Relaxed structures: amorphous Hf52Ti27Sr21 oxide

A learned potential made each cell by melting and quenching, and DFT then relaxed it at 0 K.

A cell of the glass, with its volume free (Hf19O66Sr8Ti10), relaxed in r2SCAN+rVV10:
103
Lattice="11.1472 0 0 0 11.1472 0 0 0 11.1472" pbc="T T T"
Hf 9.179 4.342 0.135
O 11.057 5.264 0.167
O 8.68 0.197 0.344
O 3.442 1.018 0.298
O 8.436 7.593 0.365
Sr 5.727 2.071 0.491
O 8.179 2.666 0.473
O 2.671 6.591 0.617
Ti 1.218 7.679 1.033
O 2.411 3.94 1.13
O 4.841 4.302 1.15
Sr 6.766 9.755 1.076
O 5.866 7.338 1.207
O 0.855 0.051 1.296
O 10.686 8.8 1.529
Hf 2.809 10.709 1.544
O 10.544 3.057 1.633
O 8.895 5.331 1.943
Hf 8.889 1.484 2.031
O 2.178 8.782 2.069
Hf 0.721 4.456 2.167
Hf 9.349 7.386 2.17
O 7.018 0.74 2.328
O 0.376 6.556 2.33
O 4.666 10.274 2.491
Ti 3.796 3.745 2.718
Sr 4.128 7.358 2.841
O 4.587 2.14 2.937
O 8.088 8.725 2.957
Hf 0.262 10.215 2.953
O 8.295 2.841 3.35
O 9.948 0.332 3.36
O 2.088 3.511 3.438
O 2.045 10.983 3.509
Hf 5.583 0.459 3.668
Hf 9.001 4.601 3.892
O 4.448 5.021 3.944
O 11.026 4.752 4.032
O 9.297 6.687 4.122
O 0.11 8.613 4.27
Ti 0.232 6.653 4.433
O 2.076 6.631 4.602
O 6.113 7.353 4.711
Ti 7.547 8.594 4.712
O 6.684 10.173 4.693
Sr 1.817 1.726 4.992
O 7.229 4.824 4.965
O 4.326 0.595 5.264
Sr 8.84 0.398 5.613
O 6.723 1.675 5.561
Hf 5.458 5.684 5.594
O 9.351 3.412 5.694
O 8.95 9.037 5.862
Ti 7.465 3.351 6.038
O 0.104 10.992 6.097
O 0.083 6.8 6.227
Hf 10.955 8.978 6.321
Sr 3.898 9.626 6.256
Ti 2.149 6.573 6.51
Ti 5.05 1.632 6.598
O 4.073 6.965 6.56
O 3.433 2.379 6.686
O 5.666 3.621 6.786
O 2.241 4.821 6.822
O 1.825 8.517 6.753
O 0.71 2.591 7.339
O 6.118 8.987 7.321
O 6.282 5.962 7.5
Hf 10.047 3.532 7.672
O 8.034 3.991 7.697
O 9.479 1.542 7.755
O 5.037 0.343 7.92
O 2.232 10.663 8.043
Hf 0.458 0.594 8.057
Hf 2.556 3.354 8.162
Hf 5.208 7.469 8.322
O 11.068 9.466 8.308
O 10.635 5.365 8.483
O 2.068 6.764 8.593
Hf 6.308 4.276 8.825
O 3.912 8.963 8.763
Ti 6.346 10.144 8.783
Hf 1.835 8.769 8.905
O 7.985 10.758 8.87
O 2.191 1.607 9.154
O 4.321 3.695 9.319
O 6.869 2.406 9.383
Hf 3.558 0.038 9.605
O 9.88 3.169 9.736
Ti 0.673 5.874 9.658
O 10.706 0.579 9.798
Hf 8.686 1.413 9.78
O 1.874 4.437 9.786
O 6.543 8.344 9.76
O 5.155 6.078 9.907
O 7.552 5.153 10.345
O 5.495 10.815 10.334
O 0.585 7.762 10.374
Sr 9.822 9.464 10.387
O 2.473 9.835 10.686
Hf 3.606 4.98 10.898
Ti 6.768 6.89 10.948
Sr 1.01 2.041 11.146

A cell of the glass, with its volume free (Hf19O65Sr7Ti10), relaxed in r2SCAN+rVV10:
101
Lattice="10.8225 0 0 0 10.8225 0 0 0 10.8225" pbc="T T T"
O 0.672 0.454 0.013
Hf 0.844 2.614 0.028
O 8.01 6.754 0.13
O 5.788 9.801 0.17
O 4.426 3.945 0.327
Hf 6.229 7.69 0.59
O 6.77 2.435 0.828
Ti 3.074 7.896 0.79
O 9.857 2.964 0.857
O 2.484 1.967 1.127
Ti 2.752 4.92 1.116
O 10.238 9.25 1.121
O 2.561 9.643 1.309
O 1.015 4.26 1.503
O 1.919 6.689 1.553
Hf 8.421 1.711 1.702
O 6.111 5.83 1.701
O 4.551 7.991 1.799
Ti 0.95 10.42 1.8
Hf 5.678 3.734 1.878
O 9.948 5.766 2.022
O 7.452 8.315 2.091
O 7.897 4.144 2.412
O 10.289 0.594 2.457
Hf 8.082 6.308 2.45
O 7.698 0.082 2.557
O 3.519 4.244 2.645
Sr 5.449 10.163 2.6
Ti 10.313 3.972 2.663
O 4.818 1.839 2.845
Hf 9.152 9.552 2.91
Ti 2.695 2.279 2.953
O 1.926 0.522 3.32
O 0.63 9.183 3.29
O 9.294 2.481 3.526
O 0.975 2.873 3.464
Sr 4.759 6.382 3.712
Sr 0.616 6.736 3.776
O 9.078 7.739 3.919
O 5.842 3.858 4.096
O 9.869 4.723 4.385
O 7.305 5.94 4.381
O 2.868 7.588 4.449
Hf 0.011 1.258 4.48
Hf 7.968 3.834 4.512
Hf 2.165 9.53 4.629
O 4.08 10.167 4.626
Ti 5.268 2.173 4.69
O 5.95 8.319 4.69
O 9.345 10.551 4.705
O 7.215 1.913 4.772
O 3.375 2.483 4.759
Hf 7.757 7.657 5.523
O 1.658 5.248 5.587
O 1.181 0.092 5.768
O 4.199 5.372 5.812
Ti 5.279 9.539 5.911
O 5.62 0.63 6.012
Ti 2.752 3.798 6.033
O 1.193 8.301 5.986
Hf 8.018 0.621 6.114
O 1.216 2.723 6.158
O 9.838 1.611 6.328
O 7.323 9.537 6.267
Hf 2.709 6.79 6.448
O 7.738 4.072 6.504
O 5.014 2.91 6.603
Hf 5.932 4.898 6.838
O 3.922 8.539 6.764
Sr 10.46 4.538 6.961
O 9.271 7.513 6.955
O 6.863 6.7 7.109
Hf 0.898 1.219 7.481
Ti 4.736 1.31 7.628
Hf 0.128 8.26 7.647
O 2.921 3.997 7.793
O 2.938 1.028 7.961
O 7.628 1.106 8.009
O 1.256 6.673 7.982
O 4.007 6.498 8.124
O 5.317 10.045 8.132
O 0.121 10.247 8.314
Ti 4.551 8.261 8.588
O 5.826 4.495 8.742
O 0.236 2.493 8.94
O 9.087 5.359 8.881
Hf 8.14 7.11 8.88
O 8.104 9.292 9.202
O 5.335 1.529 9.292
Sr 7.88 3.229 9.32
Hf 3.91 4.82 9.335
O 6.072 7.561 9.399
O 10.141 7.998 9.519
Hf 6.827 10.781 9.543
O 3.283 8.678 9.792
Hf 9.892 9.999 10.099
O 2.06 4.239 10.224
Sr 3.451 0.28 10.364
Sr 10.778 5.993 10.592
O 8.524 0.624 10.675
O 3.729 6.289 10.778

A cell of the glass, with its volume free (Hf19O66Sr8Ti10), relaxed in r2SCAN+rVV10:
103
Lattice="11.1215 0 0 0 11.1215 0 0 0 11.1215" pbc="T T T"
O 9.233 2.401 0.024
O 6.62 5.136 0.003
O 9.77 5.342 0.108
Sr 2.919 4.28 0.227
Hf 2.926 8.588 0.185
O 5.071 8.716 0.491
Ti 4.64 0.54 0.631
Hf 5.52 6.668 0.76
O 3.012 10.729 0.92
O 1.423 7.399 1.023
O 7.503 7.707 0.985
Ti 10.892 6.659 1.064
O 8.135 10.555 1.051
O 4.504 2.257 1.253
Hf 9.846 0.816 1.407
Sr 8.049 3.935 1.52
O 0.734 4.875 1.478
O 11.061 2.452 1.687
O 0.674 11.072 1.675
O 4.457 5.167 1.78
O 5.601 11.008 2.051
O 3.162 8.719 2.318
O 9.872 7.312 2.526
O 8.292 1.698 2.553
Ti 1.92 10.043 2.628
Ti 7.959 7.705 2.719
O 5.874 7.168 2.792
Hf 4.557 3.402 3.035
Hf 7.42 11.086 2.979
Sr 2.519 6.489 3.108
O 2.517 3.253 3.248
Hf 0.46 3.653 3.23
O 9.567 10.697 3.242
O 6.478 3.962 3.429
O 9.654 4.229 3.402
O 0.822 8.854 3.572
O 7.981 6.142 3.72
O 7.473 9.13 3.709
O 2.691 10.995 3.917
Ti 6.125 5.779 3.961
O 4.357 5.127 4.335
O 0.667 5.48 4.326
Sr 4.756 9.282 4.281
Ti 10.382 9.412 4.261
O 4.446 2.047 4.573
Hf 9.868 5.905 4.574
O 0.494 2.194 4.661
O 6.848 0.621 4.798
Hf 2.464 1.648 4.751
Sr 8.248 2.777 4.889
O 3.244 7.559 5.194
O 9.801 7.901 5.241
O 6.08 6.669 5.55
O 0.048 10.304 5.621
Ti 5.651 1.122 6.114
O 9.286 4.731 6.063
Hf 4.221 6.115 6.107
O 4.486 10.828 6.316
O 6.145 3.054 6.368
Sr 1.12 8.025 6.437
O 2.097 1.129 6.61
O 3.445 4.34 6.686
O 9.708 2.134 6.929
Hf 0.003 0.685 6.951
Ti 10.389 3.862 7.311
Sr 8.079 8.529 7.273
O 0.226 5.671 7.396
O 6.594 0.441 7.599
O 1.029 3.227 7.642
O 4.441 1.785 7.783
Ti 5.129 3.573 7.773
O 2.963 6.796 7.759
O 5.649 8.913 7.852
O 9.826 10.651 7.933
O 5.375 5.681 8.015
Hf 2.023 4.998 8.131
O 10.573 8.009 8.225
Hf 4.859 10.745 8.42
Hf 2.497 1.949 8.497
O 8.364 6.196 8.601
O 0.997 0.489 8.718
O 6.557 3.614 8.944
Hf 4.579 7.562 8.874
Sr 8.301 1.428 9.046
O 9.9 3.991 9.016
O 3.385 3.752 9.103
Hf 10.283 6.235 9.24
Ti 6.868 5.46 9.307
O 3.637 9.239 9.39
O 8.308 9.345 9.608
Hf 10.356 9.496 9.59
O 3.396 0.712 9.865
O 0.986 5.234 9.89
O 6.273 7.246 9.905
O 5.877 11.088 10.332
O 1.354 2.407 10.441
O 1.249 9.459 10.39
O 10.405 0.122 10.695
O 3.741 6.745 10.68
O 10.317 7.701 10.742
Hf 1.414 0.314 10.806
Hf 10.881 3.594 11.022
Hf 6.974 9.409 11.027

A cell of the glass, with its volume free (Hf18O63Sr7Ti10), relaxed in r2SCAN+rVV10:
98
Lattice="11.0191 0 0 0 11.0191 0 0 0 11.0191" pbc="T T T"
O 0.625 3.739 0.009
Hf 10.163 2.403 0.237
O 2.539 9.031 0.176
Sr 10.969 9.557 0.23
O 4.757 6.276 0.458
O 7.281 6.549 0.537
O 10.027 5.916 0.749
O 0.523 1.071 0.794
O 7.31 0.077 0.892
O 5.064 8.814 0.924
Hf 8.247 4.853 1.017
O 2.451 6.432 1.366
Sr 5.638 2.026 1.528
O 4.014 3.938 1.487
O 3.271 0.85 1.584
Ti 6.045 7.516 1.628
O 9.447 3.182 1.933
Hf 3.599 9.911 1.861
Ti 3.863 5.556 2.132
Ti 1.573 1.11 2.279
O 1.542 10.121 2.327
Sr 0.639 5.217 2.457
O 9.618 10.279 2.451
O 7.301 8.357 2.65
Hf 7.616 10.306 2.705
O 7.384 4.637 2.793
O 5.496 10.757 2.825
O 1.723 2.851 2.87
O 5.155 6.688 3.028
O 0.389 7.666 3.364
O 4.551 2.428 3.636
O 2.83 5.236 3.703
Hf 0.113 9.666 3.682
O 7.419 1.96 3.842
O 3.692 9.37 3.802
Hf 8.716 3.521 3.907
O 0.583 0.733 4.049
O 9.632 5.469 3.977
Ti 3.095 3.416 4.117
Sr 6.974 6.449 4.709
O 9.424 8.815 4.723
Ti 5.131 10.298 4.68
O 7.093 10.25 4.752
Hf 10.363 6.995 4.989
Hf 5.916 2.6 5.126
Sr 3.015 7.48 5.105
O 4.642 4.197 5.286
O 10.071 3.179 5.517
O 7.536 4.096 5.515
O 1.019 9.183 5.479
O 5.034 0.836 5.566
O 2.2 2.769 5.559
Hf 0.51 1.756 5.775
O 0.935 6.286 5.878
Hf 8.533 9.95 6.134
O 9.928 0.453 6.331
O 4.774 9.302 6.297
O 5.253 6.566 6.519
O 9.1 6.383 6.616
O 7.468 8.466 6.918
O 1.807 0.24 6.957
Hf 8.974 4.421 7.078
Hf 4.637 4.799 7.178
O 5.677 2.846 7.258
O 10.089 8.938 7.285
Ti 0.883 9.433 7.275
O 2.755 4.935 7.557
Hf 1.16 6.064 7.844
O 1.871 8.04 7.845
Hf 5.62 8.217 7.8
Sr 4.643 0.567 7.902
O 8.321 2.603 7.903
O 7.989 10.968 7.902
O 0.125 2.019 7.996
Ti 9.366 1.177 8.1
O 10.711 4.669 8.178
O 7.392 4.857 8.348
Hf 8.885 7.799 8.478
Ti 1.431 0.877 8.628
Ti 6.632 3.131 8.93
O 7.03 7.278 9.035
O 0.612 10.351 9.05
O 4.47 7.005 9.076
O 5.791 9.793 9.099
O 4.994 4.249 9.167
O 10.481 6.898 9.233
O 2.917 1.502 9.337
O 6.354 1.504 9.66
O 1.715 5.925 9.891
O 8.772 9.192 9.926
O 9.287 1.023 9.984
Hf 6.081 5.833 9.979
Hf 7.394 10.67 9.958
Ti 10.704 5.228 10.222
Sr 2.918 3.67 10.345
O 9.256 3.992 10.322
Hf 3.089 7.261 10.629
O 6.789 4 10.879

A cell of the glass, with its volume free (Hf19O66Sr8Ti10), relaxed in r2SCAN+rVV10:
103
Lattice="10.9538 0 0 0 10.9538 0 0 0 10.9538" pbc="T T T"
O 10.706 5.526 0.077
Sr 4.517 4.971 0.18
O 2.322 6.989 0.518
O 6.844 4.466 0.606
Hf 5.86 8.166 0.633
Ti 1.374 5.338 0.722
O 7.379 0.689 0.864
O 10.178 1.472 0.93
Sr 9.358 7.534 1.191
Hf 2.339 8.828 1.346
O 0.885 3.557 1.38
O 4.329 9.387 1.371
Hf 2.462 1.92 1.67
O 4.382 1.144 1.832
O 9.189 3.815 1.753
O 5.103 6.668 1.882
Ti 8.742 1.219 1.993
Ti 7.448 4.328 2.228
O 0.554 8.28 2.225
O 6.996 8.575 2.25
O 2.192 10.849 2.178
O 3.7 3.516 2.252
O 2.249 5.689 2.718
O 7.908 6.106 2.815
O 8.928 10.489 2.784
O 7.297 2.482 2.876
O 10.62 5.775 3.041
Hf 10.701 3.582 3.251
O 5.749 4.506 3.283
Hf 4.037 10.472 3.327
O 1.172 2.052 3.367
Hf 5.289 2.349 3.372
Ti 3.828 5.039 3.458
Ti 1.05 7.019 3.514
O 5.892 0.282 3.614
Hf 6.164 7.048 3.594
O 2.696 8.679 3.569
O 9.598 1.894 3.65
Sr 0.224 10.47 3.717
Hf 7.393 9.92 3.91
O 3.605 1.409 4.225
O 5.339 8.827 4.286
Hf 9.094 6.261 4.481
O 4.417 6.433 4.555
O 10.641 7.632 4.622
O 9.033 4.253 4.665
O 7.944 8.12 4.689
O 0.852 4.118 4.886
O 3.47 3.996 4.979
Hf 2.04 2.288 5.142
Hf 8.165 2.317 5.142
O 6.072 2.5 5.253
O 1.947 6.804 5.265
O 7.913 0.306 5.37
O 6.965 6.106 5.413
Hf 3.567 8.182 5.455
O 3.749 10.249 5.646
O 1.377 0.525 5.838
O 10.325 9.644 6.088
O 9.86 2.093 6.278
Hf 2.1 5.008 6.346
O 9.283 6.739 6.586
Ti 7.537 7.389 6.648
Sr 5.756 0.426 6.652
Sr 5.535 4.583 6.674
Hf 0.223 7.872 6.652
O 2.057 8.785 6.876
Hf 10.492 0.402 6.983
O 1.499 3.124 6.986
O 7.665 3.089 7.181
O 4.424 7.388 7.16
O 6.713 8.967 7.213
Ti 2.677 10.697 7.232
Sr 10.024 4.223 7.39
O 0.811 5.997 7.459
O 3.387 1.369 7.773
O 3.334 4.609 7.885
O 6.954 6.494 8.153
O 1.076 0.069 8.32
Ti 5.343 8.396 8.433
O 4.128 9.777 8.366
O 9.406 10.88 8.6
O 10.94 8.25 8.655
Ti 7.288 2.78 8.908
Hf 2.3 3.024 8.894
O 6.453 1.139 8.953
Sr 2.411 7.156 9.056
O 6.026 4.159 9.203
O 0.347 3.051 9.321
O 8.726 4.529 9.507
Hf 10.947 9.867 9.682
Ti 7.284 5.547 9.761
O 8.643 2.092 9.94
O 4.83 7.324 9.933
O 6.39 9.509 10.055
Hf 7.941 10.905 10.08
O 2.308 4.661 10.268
Sr 4.514 0.3 10.409
O 2.757 1.988 10.633
O 1.751 9.584 10.596
Hf 10.072 3.341 10.839
O 7.419 6.956 10.872
O 9.356 9.641 10.873
